Relaxed structures from a DFT study of a Si dangling bond (backed by two N and one O) near the interface of Si2N2O on Si(001)

They can include metastable forms and reference structures, such as a clean host or a free molecule. Learned potentials proposed many of the starting structures, and made any amorphous part.

A reaction's end (H9N50O26Si161, net moment 1 μB), relaxed in r2SCAN:
246
Lattice="11.5491 0 0 0 11.5491 0 -0.0578 0.2343 28.0609" pbc="T T T"
O 7.347 7.479 0.101
N 11.275 0.333 0.203
N 3.503 3.363 0.355
Si 9.49 3.925 0.716
Si 6.532 11.509 0.676
Si 5.878 7.664 0.85
Si 1.361 0.301 0.888
Si 5.1 3.724 0.922
Si 1.392 7.756 0.923
Si 9.68 0.149 1.007
Si 10.495 7.822 0.999
Si 2.068 4.017 1.149
Si 5.801 1.831 2.109
Si 9.619 5.886 2.075
Si 5.956 9.666 2.102
Si 1.889 9.802 2.083
Si 5.569 5.739 2.174
Si 9.762 9.698 2.249
Si 9.502 2.097 2.276
Si 1.657 2.07 2.401
Si 1.911 5.968 2.375
Si 7.633 5.833 3.436
Si 3.895 9.765 3.398
Si 3.79 1.924 3.483
Si 7.602 2.011 3.605
Si 11.462 5.78 3.605
Si 7.787 9.629 3.566
Si 0.082 9.747 3.642
Si 11.354 2.053 3.744
Si 3.819 5.934 3.693
Si 7.692 0.043 4.91
Si 3.826 0.058 4.891
Si 3.827 3.886 4.869
Si 7.654 3.96 4.9
Si 7.676 7.716 4.911
Si 11.52 7.765 4.93
Si 3.862 7.899 4.922
Si 11.503 0.087 5.019
Si 11.467 3.953 5.055
Si 1.92 0.08 6.297
Si 5.754 0.069 6.26
Si 9.569 0.055 6.338
Si 1.922 3.903 6.272
Si 5.732 3.948 6.256
Si 9.529 3.944 6.337
Si 1.918 7.789 6.276
Si 5.764 7.806 6.303
Si 9.592 7.751 6.305
Si 5.759 2.017 7.612
Si 1.935 5.832 7.615
Si 5.729 5.848 7.644
Si 1.918 2.004 7.652
Si 9.572 2.004 7.668
Si 9.577 5.843 7.696
Si 1.894 9.704 7.656
Si 5.758 9.73 7.664
Si 9.569 9.681 7.686
Si 3.844 2.028 8.994
Si 7.652 2.011 9.018
Si 11.524 2.006 8.994
Si 0.006 5.803 8.983
Si 3.817 5.822 9.019
Si 7.643 5.835 9.034
Si 3.825 9.718 9.02
Si 11.525 9.694 9.019
Si 7.653 9.724 9.056
Si 0.002 7.725 10.321
Si 3.823 7.759 10.334
Si -0.021 0.097 10.361
Si 3.835 0.13 10.365
Si 7.657 0.121 10.408
Si -0.008 3.902 10.398
Si 3.816 3.907 10.418
Si 7.658 3.904 10.418
Si 7.641 7.767 10.36
Si 9.611 7.729 11.635
Si 9.612 0.106 11.725
Si 1.911 0.166 11.72
Si 5.718 7.726 11.71
Si 1.915 7.76 11.694
Si 5.725 0.128 11.774
Si 1.893 3.899 11.815
Si 5.732 3.881 11.795
Si 9.611 3.893 11.763
Si 9.625 9.655 12.945
Si 1.906 9.744 12.952
Si 5.697 9.676 12.987
Si 5.747 5.815 13.117
Si 1.923 5.871 13.114
Si 9.575 5.859 13.057
Si 9.657 1.98 13.176
Si 1.89 1.996 13.26
Si 5.721 2.009 13.257
Si 7.67 9.541 14.205
Si 3.774 9.696 14.337
Si 0 9.824 14.275
Si 11.493 5.988 14.386
Si 7.736 1.935 14.527
Si 3.852 5.798 14.51
Si 7.679 5.774 14.47
Si 3.79 1.984 14.708
Si 11.516 2.037 14.687
Si 7.663 11.365 15.595
Si 7.604 7.746 15.733
Si 3.781 7.801 15.718
Si -0.018 7.993 15.66
Si 0.002 4.184 15.843
Si 7.826 3.884 15.901
Si 3.801 11.439 15.907
Si 11.44 11.491 15.935
Si 3.811 3.998 16.087
Si 9.564 8.216 16.907
Si 5.85 10.687 16.895
Si 1.856 7.86 17.073
Si 5.654 8.172 17.06
Si 5.904 3.664 17.224
Si 1.828 11.101 17.247
Si 9.372 11.115 17.165
Si 9.742 4.412 17.32
Si 1.8 4.635 17.318
O 9.298 1.004 18.002
N 1.686 6.295 18.019
N 1.903 9.442 17.971
N 9.111 9.585 18.053
N 6.097 2.189 18.261
H 10.084 3.343 18.282
O 5.323 7.26 18.429
O 1.49 3.498 18.484
Si 9.773 6.574 18.461
N 1.935 0.655 18.593
N 6.323 4.688 18.62
Si 6.165 0.491 18.723
N 8.265 7.149 19.09
Si 1.732 2.197 19.409
Si 5.51 5.967 19.416
Si 8.861 1.452 19.486
Si 6.656 3.259 19.503
Si 8.309 8.844 19.476
N 11.023 7.035 19.647
N 4.865 11.207 19.603
Si 3.321 0.336 19.698
Si 1.117 6.541 19.672
Si 1.655 9.448 19.673
N 7.507 0.474 19.875
N 3.381 2.044 19.949
H 7.92 6.668 19.916
O 6.827 9.384 19.93
N 8.256 3.012 19.969
N 4.115 5.12 19.984
O 0.08 9.646 20.029
N 2.11 7.899 20.32
O 10.132 1.155 20.447
N 2.516 10.626 20.593
Si 4.128 3.397 20.655
Si 10.85 8.392 20.723
Si 5.522 10.008 20.743
O 5.721 3.11 20.841
N 1.343 5.295 20.771
O 6.278 6.46 20.825
N 0.819 2.468 20.933
N 9.232 8.781 20.946
Si 3.003 5.451 21.227
N 4.741 8.579 21.414
Si 7.502 0.333 21.592
Si 10.859 2.05 21.593
Si 8.446 3.259 21.685
O 10.059 3.48 21.791
Si 1.347 3.884 21.779
Si 3.092 8.105 21.771
N 3.065 3.861 21.87
N 6.035 11.13 21.988
H 7.71 4.436 22.126
Si 5.918 7.441 22.097
O -0.021 8.194 22.193
Si 2.432 10.762 22.267
N 8.721 10.973 22.338
N 8.047 1.766 22.492
N 3.064 6.565 22.493
Si 8.684 9.291 22.482
N 7.172 8.468 22.744
O 3.617 11.723 22.699
N 2.602 9.229 22.95
O 1.092 11.373 22.889
Si 5.133 0.326 23.211
N 10.769 1.399 23.215
Si 9.145 0.71 23.412
N 5.16 2.037 23.383
H 6.041 2.532 23.431
N 0.803 4.245 23.422
N 5.388 6.379 23.454
H 6.796 8.783 23.64
Si 11.08 8.071 23.748
Si 0.825 1.058 23.908
O 7.948 6.058 23.867
N 10.528 6.492 23.932
N 9.724 9.124 23.926
N 2.196 2.118 23.968
Si 3.779 5.972 23.972
Si 3.867 2.608 24.307
N 3.484 4.32 24.446
Si 11.313 5.09 24.404
Si 6.525 5.958 24.607
Si 2.142 9.382 24.575
Si 1.877 3.678 24.679
Si 9.209 5.939 24.827
N 5.401 11.362 24.81
N 0.853 8.224 24.866
N 8.512 11.566 24.904
N 9.872 4.351 25.012
H 5.31 10.402 25.108
O 6.542 4.458 25.217
Si 9.186 10.037 25.289
N 3.222 6.832 25.363
O 0.583 0.637 25.453
O 3.359 9.358 25.744
N 0.701 5.506 25.841
O 6.43 7.098 25.775
Si 1.53 6.965 25.866
N 4.125 2.079 25.976
Si 5.417 0.977 26.069
N 6.861 1.956 26.137
O 8.051 9.19 26.103
O 8.919 6.691 26.241
N 9.804 1.74 26.292
N 1.622 3.219 26.343
O 10.377 10.493 26.315
Si 8.261 0.99 26.367
Si 9.762 3.431 26.442
Si 10.991 0.48 26.569
Si 6.872 3.621 26.596
Si 7.691 7.7 26.605
Si 3.543 7.964 26.632
H 0.698 9.789 26.739
H 2.151 10.375 26.776
Si 2.946 2.443 27.162
Si 0.797 4.414 27.261
O 1.318 10.313 27.265
N 8.368 3.88 27.357
N 2.02 7.594 27.404
O 5.445 11.655 27.455
O 5.785 4.244 27.577
H 10.037 8.191 27.643
N 10.78 3.999 27.689
O 4.73 8.105 27.685
O 2.432 1.04 27.839
N 8.134 0.319 28.011

A reaction's end (H9N50O26Si161, net moment 1 μB), relaxed in r2SCAN:
246
Lattice="11.5491 0 0 0 11.5491 0 -0.0578 0.2343 28.0609" pbc="T T T"
N 11.288 0.282 0.12
O 7.359 7.465 0.093
N 3.508 3.412 0.326
H 2.899 10.587 0.472
Si 1.298 0.61 0.738
Si 9.491 3.897 0.703
Si 6.517 11.507 0.669
Si 5.11 3.728 0.927
Si 1.357 7.579 0.936
Si 5.902 7.616 0.868
Si 9.667 0.103 0.972
Si 10.492 7.757 1
O 2.109 10.633 1.04
Si 2.061 4.007 1.128
Si 5.807 1.818 2.096
Si 9.62 5.837 2.082
Si 5.987 9.629 2.089
Si 9.509 2.056 2.241
Si 5.605 5.705 2.199
Si 9.777 9.657 2.218
Si 1.988 9.367 2.307
Si 1.666 2.093 2.44
Si 1.911 5.881 2.431
Si 3.816 1.871 3.48
Si 7.654 5.795 3.451
Si 4.003 9.638 3.492
Si 7.615 1.976 3.592
Si 11.448 5.746 3.622
Si 7.817 9.602 3.558
Si 0.071 9.73 3.649
Si 11.336 2.021 3.741
Si 3.845 5.877 3.711
Si 3.833 3.829 4.883
Si 7.668 3.92 4.904
Si 7.698 7.688 4.917
Si 11.528 7.735 4.944
Si 3.833 11.552 4.899
Si 7.703 11.561 4.906
Si 11.516 0.07 5.032
Si 3.909 7.803 5.003
Si 11.463 3.918 5.068
Si 1.923 3.871 6.281
Si 5.746 3.903 6.262
Si 9.6 7.734 6.324
Si 1.926 7.761 6.296
Si 1.932 11.6 6.31
Si 5.768 11.584 6.266
Si 9.574 11.58 6.344
Si 9.531 3.91 6.354
Si 5.815 7.755 6.351
Si 5.766 1.98 7.619
Si 1.935 5.802 7.626
Si 1.923 1.978 7.663
Si 9.577 1.974 7.68
Si 5.753 5.798 7.664
Si 9.585 5.818 7.701
Si 1.903 9.68 7.667
Si 5.769 9.701 7.676
Si 9.575 9.663 7.693
Si 3.852 2.009 9
Si 7.657 1.988 9.028
Si 11.529 1.986 9.004
Si 0.008 5.785 8.993
Si 3.826 5.801 9.021
Si -0.019 9.68 9.027
Si 3.835 9.702 9.028
Si 7.659 5.803 9.05
Si 7.662 9.709 9.066
Si 0.005 7.712 10.327
Si 3.828 7.741 10.337
Si 3.838 0.115 10.373
Si 7.661 0.104 10.421
Si -0.005 3.885 10.407
Si 3.819 3.89 10.425
Si 7.667 3.88 10.434
Si 7.647 7.748 10.364
Si -0.016 11.631 10.373
Si 9.615 7.721 11.641
Si 9.616 0.1 11.734
Si 1.915 0.161 11.726
Si 5.723 7.715 11.712
Si 1.918 7.753 11.695
Si 5.728 0.123 11.779
Si 1.895 3.892 11.819
Si 5.734 3.873 11.8
Si 9.617 3.881 11.774
Si 9.625 9.649 12.948
Si 1.906 9.739 12.952
Si 5.695 9.67 12.985
Si 5.749 5.809 13.119
Si 1.922 5.867 13.115
Si 9.578 5.854 13.061
Si 9.66 1.975 13.185
Si 1.89 1.994 13.264
Si 5.72 2.006 13.26
Si 7.667 9.541 14.204
Si 3.773 9.701 14.336
Si 0 9.828 14.276
Si 11.495 5.992 14.389
Si 7.735 1.94 14.53
Si 3.851 5.805 14.509
Si 7.681 5.776 14.472
Si -0.031 2.042 14.695
Si 3.79 1.991 14.709
Si 7.659 11.369 15.588
Si 3.779 7.81 15.715
Si 7.599 7.75 15.731
Si -0.021 8.001 15.661
Si 0.002 4.192 15.849
Si 7.827 3.89 15.905
Si 3.797 11.45 15.904
Si 11.437 11.497 15.936
Si 3.804 4.011 16.083
Si 9.559 8.227 16.9
Si 5.845 10.7 16.888
Si 1.856 7.882 17.069
Si 5.651 8.19 17.054
Si 5.895 3.684 17.213
Si 1.826 11.119 17.244
Si 9.366 11.125 17.158
Si 9.742 4.424 17.324
Si 1.799 4.659 17.318
O 9.284 1.02 17.988
N 1.687 6.321 18.019
N 1.906 9.461 17.969
N 9.103 9.597 18.047
N 6.08 2.209 18.255
H 10.088 3.36 18.293
O 5.318 7.289 18.43
O 1.493 3.526 18.49
Si 9.766 6.592 18.458
N 1.927 0.674 18.594
N 6.307 4.711 18.612
Si 6.152 0.511 18.71
N 8.257 7.161 19.09
Si 1.725 2.22 19.405
Si 5.502 5.994 19.41
Si 8.846 1.476 19.468
Si 6.638 3.282 19.493
Si 8.299 8.858 19.467
N 11.017 7.072 19.637
N 4.856 11.23 19.597
Si 3.314 0.359 19.699
Si 1.109 6.583 19.663
Si 1.65 9.477 19.669
N 7.495 0.495 19.862
H 7.918 6.683 19.92
O 6.817 9.4 19.922
N 3.369 2.066 19.953
N 8.238 3.033 19.957
N 4.102 5.156 19.979
O 0.073 9.684 20.013
N 2.1 7.935 20.329
O 10.118 1.184 20.43
Si 4.11 3.432 20.642
N 2.516 10.645 20.597
Si 10.847 8.429 20.711
Si 5.512 10.026 20.732
O 5.703 3.145 20.833
N 1.328 5.341 20.764
O 6.265 6.485 20.825
N 0.8 2.508 20.925
N 9.225 8.803 20.935
Si 2.99 5.494 21.219
N 4.725 8.608 21.415
Si 7.492 0.353 21.575
Si 10.839 2.085 21.573
Si 8.429 3.285 21.669
O 10.041 3.514 21.775
Si 1.322 3.934 21.755
N 3.039 3.897 21.848
Si 3.074 8.152 21.79
N 6.03 11.143 21.981
H 7.688 4.456 22.114
Si 5.906 7.473 22.091
O -0.016 8.245 22.18
Si 2.421 10.792 22.269
N 8.715 10.997 22.32
N 8.034 1.789 22.477
N 3.046 6.603 22.495
Si 8.678 9.313 22.468
O 3.608 0.205 22.7
N 7.162 8.499 22.734
O 1.07 11.427 22.841
N 2.61 9.278 22.989
Si 5.128 0.337 23.2
N 10.749 1.439 23.197
N 5.181 2.048 23.342
Si 9.131 0.733 23.393
H 6.065 2.539 23.368
N 0.801 4.311 23.418
N 5.373 6.422 23.455
H 6.771 8.845 23.612
Si 11.095 8.112 23.736
O 7.931 6.08 23.843
Si 0.81 1.105 23.866
N 2.205 2.143 23.928
N 10.523 6.533 23.906
N 9.719 9.146 23.907
Si 3.767 6.005 23.963
Si 3.892 2.64 24.245
N 3.51 4.341 24.382
Si 11.311 5.145 24.419
Si 1.905 3.704 24.592
Si 6.515 5.988 24.598
Si 2.208 9.39 24.642
Si 9.2 5.971 24.793
N 0.87 8.275 24.849
N 5.371 11.382 24.811
H 1.842 10.744 24.945
N 8.494 11.575 24.884
N 9.864 4.38 24.987
H 5.19 10.435 25.12
O 6.535 4.487 25.213
Si 9.181 10.047 25.267
O 0.558 0.75 25.434
N 3.182 6.798 25.389
O 6.422 7.127 25.767
O 3.449 9.303 25.768
N 4.147 2.152 25.924
N 0.576 5.633 25.903
Si 1.484 7.03 25.874
Si 5.396 1.007 26.058
N 6.845 1.971 26.131
O 8.063 9.207 26.112
O 8.909 6.705 26.215
Si 8.232 0.994 26.343
N 9.762 1.76 26.267
N 1.648 3.374 26.265
O 10.394 10.511 26.264
Si 9.748 3.455 26.411
Si 10.938 0.504 26.488
Si 6.867 3.64 26.583
Si 7.692 7.714 26.594
Si 3.555 7.925 26.65
Si 2.97 2.599 27.061
Si 0.771 4.482 27.235
N 8.365 3.898 27.34
N 2 7.664 27.405
O 5.391 11.7 27.463
O 5.787 4.248 27.578
H 10.061 8.143 27.64
O 2.341 1.208 27.661
N 10.786 3.957 27.673
O 4.717 8.011 27.735
N 8.117 0.3 27.98

A reaction's end (H9N50O26Si161, net moment 1 μB), relaxed in r2SCAN:
246
Lattice="11.5491 0 0 0 11.5491 0 -0.0578 0.2343 28.0609" pbc="T T T"
O 7.348 7.447 0.106
N 11.279 0.257 0.201
N 3.476 3.333 0.381
Si 9.478 3.927 0.716
Si 6.501 11.469 0.682
Si 1.346 0.356 0.89
Si 5.081 3.7 0.93
Si 5.881 7.619 0.859
Si 1.356 7.783 0.911
Si 9.655 0.103 1.007
Si 10.468 7.816 0.993
Si 2.046 4.039 1.143
Si 1.88 9.826 2.036
Si 5.792 1.806 2.105
Si 9.614 5.878 2.081
Si 5.94 9.63 2.101
Si 5.57 5.708 2.189
Si 9.494 2.076 2.252
Si 9.736 9.675 2.259
Si 1.655 2.1 2.411
Si 1.91 5.994 2.369
Si 7.633 5.817 3.445
Si 3.879 9.758 3.378
Si 3.789 1.921 3.485
Si 7.6 1.994 3.594
Si 11.463 5.783 3.6
Si 7.766 9.614 3.572
Si 0.077 9.753 3.617
Si 11.338 2.044 3.735
Si 3.813 5.933 3.693
Si 3.816 0.048 4.883
Si 3.82 3.884 4.869
Si 7.655 3.942 4.897
Si 7.669 7.703 4.916
Si 11.523 7.771 4.919
Si 3.852 7.9 4.917
Si 7.684 11.582 4.909
Si 11.498 0.081 5.011
Si 11.464 3.949 5.043
Si 5.729 3.942 6.25
Si 1.914 0.073 6.293
Si 5.745 0.062 6.255
Si 1.915 3.896 6.269
Si 9.53 3.937 6.333
Si 1.913 7.787 6.274
Si 5.755 7.804 6.301
Si 9.593 7.751 6.298
Si 9.565 11.596 6.332
Si 1.915 1.998 7.65
Si 5.753 2.011 7.606
Si 1.931 5.827 7.611
Si 5.724 5.844 7.638
Si 9.573 1.996 7.663
Si 9.579 5.84 7.687
Si 1.891 9.701 7.655
Si 5.753 9.726 7.663
Si 9.568 9.677 7.684
Si 3.841 2.023 8.992
Si 7.649 2.006 9.009
Si 11.523 2 8.993
Si 0.004 5.8 8.981
Si 3.814 5.818 9.015
Si 7.642 5.834 9.024
Si 3.822 9.716 9.02
Si 11.523 9.691 9.02
Si 7.65 9.722 9.053
Si 0.003 7.721 10.321
Si 3.822 7.755 10.332
Si -0.021 0.094 10.362
Si 3.834 0.127 10.365
Si 7.656 0.12 10.404
Si -0.008 3.898 10.396
Si 3.815 3.904 10.415
Si 7.657 3.901 10.408
Si 7.64 7.763 10.355
Si 9.611 7.726 11.632
Si 9.611 0.106 11.723
Si 1.912 0.164 11.721
Si 5.72 7.723 11.708
Si 1.916 7.757 11.694
Si 5.726 0.128 11.772
Si 1.893 3.896 11.813
Si 5.733 3.879 11.79
Si 9.608 3.891 11.757
Si 9.625 9.654 12.94
Si 1.909 9.741 12.951
Si 5.7 9.675 12.985
Si 5.75 5.812 13.114
Si 1.926 5.868 13.114
Si 9.573 5.856 13.051
Si 9.656 1.981 13.173
Si 1.893 1.995 13.261
Si 5.724 2.01 13.255
Si 7.673 9.543 14.205
Si 3.779 9.695 14.336
Si 0 9.822 14.271
Si 11.491 5.982 14.38
Si 7.738 1.938 14.528
Si 3.858 5.793 14.511
Si 7.68 5.775 14.468
Si 3.795 1.986 14.709
Si 11.517 2.037 14.684
Si 7.671 11.368 15.595
Si 7.603 7.748 15.73
Si 3.784 7.798 15.714
Si -0.024 7.988 15.65
Si 0.006 4.184 15.843
Si 7.831 3.889 15.904
Si 3.81 11.44 15.905
Si 11.441 11.491 15.929
Si 3.822 3.998 16.096
Si 9.563 8.216 16.904
Si 5.86 10.693 16.899
Si 1.851 7.855 17.058
Si 5.656 8.174 17.061
Si 5.92 3.665 17.24
Si 1.832 11.106 17.235
Si 9.379 11.118 17.17
Si 9.748 4.416 17.32
Si 1.804 4.636 17.319
N 1.899 9.437 17.943
O 9.32 1.006 18.009
N 1.682 6.298 18.015
N 9.112 9.585 18.051
N 6.129 2.192 18.273
H 10.083 3.346 18.283
O 5.326 7.259 18.427
O 1.494 3.506 18.486
Si 9.774 6.579 18.462
N 1.947 0.666 18.576
N 6.332 4.69 18.637
Si 6.202 0.496 18.73
N 8.263 7.149 19.089
Si 1.736 2.204 19.413
Si 5.511 5.972 19.422
Si 8.892 1.449 19.501
Si 6.676 3.263 19.523
Si 8.305 8.844 19.475
N 11.022 7.049 19.644
Si 1.665 9.443 19.644
N 4.899 11.232 19.605
Si 3.348 0.348 19.662
Si 1.113 6.548 19.67
N 7.542 0.463 19.882
N 3.39 2.054 19.938
H 7.921 6.669 19.916
O 6.821 9.376 19.926
N 8.276 3.006 19.99
N 4.112 5.135 19.99
O 0.092 9.657 20.012
N 2.108 7.901 20.314
O 10.157 1.135 20.461
N 2.579 10.594 20.523
Si 4.128 3.41 20.654
Si 10.852 8.414 20.714
Si 5.527 10.017 20.746
O 5.722 3.122 20.848
N 1.335 5.312 20.779
O 6.271 6.47 20.833
N 0.82 2.487 20.924
N 9.229 8.784 20.944
Si 2.997 5.468 21.234
N 4.729 8.594 21.428
Si 7.537 0.32 21.601
Si 10.896 2.001 21.628
Si 8.481 3.241 21.707
O 10.092 3.44 21.826
Si 1.335 3.896 21.777
Si 3.074 8.131 21.774
N 3.057 3.873 21.863
N 6.07 11.119 21.995
H 7.747 4.42 22.149
Si 5.9 7.447 22.104
O -0.028 8.235 22.19
Si 2.455 10.812 22.18
N 8.744 10.957 22.362
N 8.067 1.75 22.506
N 3.05 6.589 22.506
Si 8.673 9.278 22.486
O 1.116 11.568 22.585
O 3.669 11.733 22.619
N 7.159 8.467 22.744
N 2.567 9.292 22.926
Si 5.157 0.326 23.201
N 10.789 1.362 23.253
Si 9.17 0.7 23.435
N 5.198 2.034 23.398
H 6.079 2.526 23.444
N 0.816 4.257 23.444
N 5.372 6.391 23.468
H 6.783 8.796 23.635
Si 11.094 8.085 23.746
O 7.943 6.062 23.857
N 10.546 6.5 23.917
H 11.151 10.585 23.886
Si 0.895 0.929 23.954
N 2.235 2.082 23.977
Si 3.764 5.964 23.982
N 9.677 9.069 23.956
Si 3.892 2.599 24.301
N 3.501 4.303 24.423
Si 11.322 5.102 24.43
Si 1.899 3.631 24.639
Si 6.524 5.973 24.608
Si 2.236 9.346 24.575
Si 9.214 5.956 24.806
N 0.886 8.281 24.84
O 1.975 10.969 24.815
N 5.372 11.362 24.813
N 8.493 11.563 24.925
N 9.864 4.361 25.007
H 5.285 10.399 25.109
O 6.534 4.475 25.228
Si 9.197 10.046 25.312
N 3.182 6.787 25.397
O 0.466 0.996 25.547
O 3.439 9.289 25.717
H 2.289 11.292 25.672
O 6.441 7.127 25.765
N 0.602 5.602 25.903
Si 1.486 7.017 25.879
N 4.108 2.075 25.986
Si 5.39 0.971 26.082
N 6.821 1.962 26.172
O 8.927 6.704 26.223
O 8.08 9.207 26.163
N 1.651 3.321 26.33
O 10.422 10.534 26.286
Si 8.2 0.976 26.389
N 9.697 1.768 26.381
Si 9.721 3.46 26.445
Si 10.911 0.55 26.581
Si 6.846 3.637 26.609
Si 7.704 7.705 26.611
Si 3.542 7.934 26.644
Si 2.92 2.468 27.146
Si 0.771 4.461 27.252
N 8.337 3.937 27.367
N 1.984 7.697 27.392
O 5.414 11.63 27.458
O 5.738 4.246 27.577
H 10.012 8.193 27.641
O 2.349 1.024 27.745
N 10.767 3.987 27.689
O 4.718 8.029 27.71
N 8.096 0.268 28.022

A reaction's end (H9N50O26Si161, net moment 1 μB), relaxed in r2SCAN:
246
Lattice="11.5491 0 0 0 11.5491 0 -0.0578 0.2343 28.0609" pbc="T T T"
O 7.298 7.504 0.091
N 11.293 0.243 0.208
N 3.506 3.369 0.353
Si 9.495 3.924 0.743
Si 6.59 11.552 0.743
Si 5.82 7.714 0.816
Si 9.668 0.121 1.03
Si 5.112 3.737 0.957
Si 1.267 7.831 0.965
Si 10.402 7.84 1.022
Si 1.256 0.37 1.062
Si 2.083 4.072 1.159
Si 5.8 1.851 2.14
Si 9.585 5.889 2.088
Si 5.923 9.691 2.115
Si 1.818 9.842 2.15
Si 5.541 5.783 2.156
Si 9.503 2.092 2.278
Si 9.703 9.701 2.296
Si 1.887 6.032 2.377
Si 1.659 2.171 2.457
Si 7.597 5.854 3.431
Si 3.866 9.787 3.407
Si 3.796 1.954 3.512
Si 7.606 2.021 3.621
Si 11.435 5.809 3.608
Si 7.736 9.649 3.597
Si 3.801 5.967 3.693
Si 0.017 9.766 3.694
Si 11.331 2.072 3.768
Si 3.801 0.073 4.91
Si 7.666 0.061 4.935
Si 3.805 3.92 4.886
Si 7.634 3.984 4.903
Si 7.647 7.723 4.929
Si 3.841 7.923 4.94
Si 11.494 7.773 4.965
Si 11.478 0.112 5.053
Si 11.447 3.984 5.067
Si 1.901 0.095 6.32
Si 5.729 0.086 6.28
Si 1.901 3.925 6.287
Si 5.716 3.966 6.264
Si 9.507 3.969 6.346
Si 1.9 7.801 6.294
Si 5.742 7.819 6.321
Si 9.562 7.764 6.325
Si 9.542 0.076 6.363
Si 5.737 2.035 7.62
Si 1.915 5.848 7.632
Si 1.901 2.023 7.664
Si 9.553 2.028 7.679
Si 5.714 5.862 7.653
Si 9.559 5.859 7.711
Si 1.882 9.717 7.668
Si 5.741 9.741 7.676
Si 9.553 9.695 7.697
Si 3.828 2.041 9.004
Si 7.633 2.026 9.026
Si 11.508 2.02 9.004
Si -0.012 5.817 8.998
Si 3.804 5.831 9.029
Si 7.625 5.844 9.045
Si 3.813 9.727 9.032
Si 11.512 9.703 9.028
Si 7.638 9.733 9.065
Si -0.008 7.736 10.336
Si 3.814 7.767 10.345
Si 3.825 0.138 10.371
Si 7.645 0.13 10.412
Si 11.521 0.106 10.365
Si -0.018 3.912 10.409
Si 3.805 3.916 10.429
Si 7.645 3.914 10.428
Si 7.631 7.775 10.371
Si 9.602 7.733 11.644
Si 9.604 0.108 11.722
Si 1.904 0.172 11.724
Si 5.71 7.731 11.72
Si 1.909 7.764 11.703
Si 5.717 0.133 11.776
Si 1.884 3.903 11.82
Si 5.722 3.885 11.802
Si 9.6 3.896 11.767
Si 9.618 9.661 12.948
Si 1.904 9.75 12.954
Si 5.692 9.683 12.994
Si 5.742 5.817 13.121
Si 1.921 5.872 13.119
Si 9.572 5.859 13.06
Si 9.653 1.978 13.17
Si 1.888 1.999 13.264
Si 5.717 2.01 13.258
Si 7.667 9.545 14.212
Si 3.77 9.7 14.344
Si -0.002 9.824 14.273
Si 11.493 5.979 14.389
Si 7.736 1.927 14.52
Si 3.851 5.793 14.517
Si 7.677 5.771 14.469
Si 3.792 1.983 14.711
Si 11.51 2.032 14.682
Si 7.667 11.366 15.606
Si 7.609 7.742 15.729
Si 3.784 7.8 15.717
Si -0.014 7.988 15.65
Si 0.004 4.167 15.84
Si 7.836 3.873 15.886
Si 3.804 11.444 15.915
Si 11.442 11.493 15.929
Si 3.824 3.99 16.093
Si 9.575 8.204 16.898
Si 5.852 10.676 16.897
Si 1.856 7.853 17.062
Si 5.661 8.156 17.053
Si 5.929 3.636 17.216
Si 1.826 11.101 17.241
Si 9.387 11.108 17.164
Si 9.743 4.4 17.31
Si 1.804 4.6 17.308
O 9.327 0.983 18.027
N 1.67 6.268 17.992
N 1.894 9.446 17.961
N 9.133 9.575 18.046
N 6.118 2.171 18.269
H 10.075 3.333 18.277
O 5.331 7.215 18.407
O 1.509 3.458 18.483
Si 9.766 6.56 18.451
N 1.917 0.611 18.626
N 6.397 4.659 18.601
Si 6.169 0.475 18.725
N 8.263 7.142 19.082
Si 1.741 2.167 19.421
Si 5.53 5.909 19.368
Si 8.886 1.427 19.507
Si 6.7 3.237 19.502
Si 8.334 8.835 19.462
Si 1.097 6.523 19.63
N 11.012 7.02 19.649
N 4.863 11.183 19.607
Si 3.311 0.287 19.722
Si 1.631 9.455 19.658
N 7.511 0.471 19.887
N 4.125 5.012 19.855
H 7.916 6.663 19.908
O 6.864 9.396 19.909
N 3.39 1.986 19.959
N 8.295 2.992 19.992
O 0.063 9.638 20.03
N 2.099 7.886 20.235
O 10.151 1.121 20.48
Si 4.155 3.336 20.624
N 2.495 10.602 20.648
N 1.343 5.261 20.717
Si 10.852 8.375 20.731
Si 5.555 9.995 20.717
O 5.75 3.084 20.839
O 6.257 6.381 20.804
N 9.236 8.764 20.944
N 0.841 2.449 20.963
Si 3.024 5.378 21.08
N 4.794 8.55 21.315
Si 7.51 0.32 21.6
Si 10.894 2.005 21.624
Si 3.162 8.05 21.595
Si 8.481 3.235 21.706
O 10.095 3.43 21.848
N 3.081 3.837 21.827
Si 1.354 3.893 21.783
N 6.044 11.105 21.99
H 7.747 4.413 22.146
Si 5.922 7.392 22.059
O -0.017 8.197 22.203
N 3.199 6.51 22.278
Si 2.448 10.652 22.34
N 8.718 10.947 22.341
N 8.071 1.743 22.511
Si 8.677 9.263 22.478
N 7.178 8.41 22.726
O 3.629 11.604 22.81
N 2.675 9.075 22.858
O 1.166 11.172 23.137
Si 5.158 0.27 23.234
N 10.827 1.31 23.233
Si 9.164 0.669 23.416
N 5.16 1.989 23.382
H 6.032 2.501 23.36
N 5.392 6.356 23.439
N 0.84 4.313 23.457
H 6.858 8.609 23.674
Si 3.745 5.938 23.832
Si 11.094 8.118 23.771
O 7.96 6.021 23.891
N 9.699 9.119 23.929
Si 0.858 0.968 23.978
N 2.198 2.089 23.968
N 10.549 6.528 23.978
Si 3.879 2.584 24.289
N 3.504 4.305 24.438
Si 2.487 8.582 24.421
Si 11.373 5.165 24.484
Si 1.897 3.651 24.647
Si 6.518 5.95 24.61
N 5.486 11.358 24.841
Si 9.226 5.946 24.85
N 2.947 6.98 24.928
N 0.831 8.332 24.878
N 8.527 11.564 24.914
N 9.94 4.376 25.058
H 5.519 10.393 25.134
O 6.529 4.454 25.236
Si 9.185 10.026 25.298
O 0.669 0.577 25.551
O 3.311 9.447 25.551
O 6.426 7.101 25.757
Si 1.506 7.091 25.941
N 4.12 2.044 25.977
N 0.682 5.628 25.987
Si 5.473 1.003 26.062
N 6.895 1.972 26.141
O 8.029 9.197 26.1
N 9.844 1.734 26.294
N 1.622 3.268 26.332
O 8.905 6.697 26.261
O 10.374 10.479 26.326
Si 8.293 0.995 26.364
Si 9.801 3.431 26.466
Si 10.989 0.443 26.577
Si 6.898 3.637 26.61
Si 7.668 7.704 26.603
Si 2.969 2.543 27.13
Si 3.351 8.904 27.102
Si 0.795 4.453 27.296
N 8.396 3.881 27.362
N 1.964 7.92 27.412
O 5.483 11.707 27.488
O 5.796 4.209 27.6
O 4.699 8.183 27.629
H 2.789 11.686 27.574
N 10.807 3.96 27.739
H 9.953 8.24 27.671
O 2.369 1.038 27.835
O 3.357 10.348 27.902
H 4.269 10.749 27.865
N 8.154 0.324 28.004
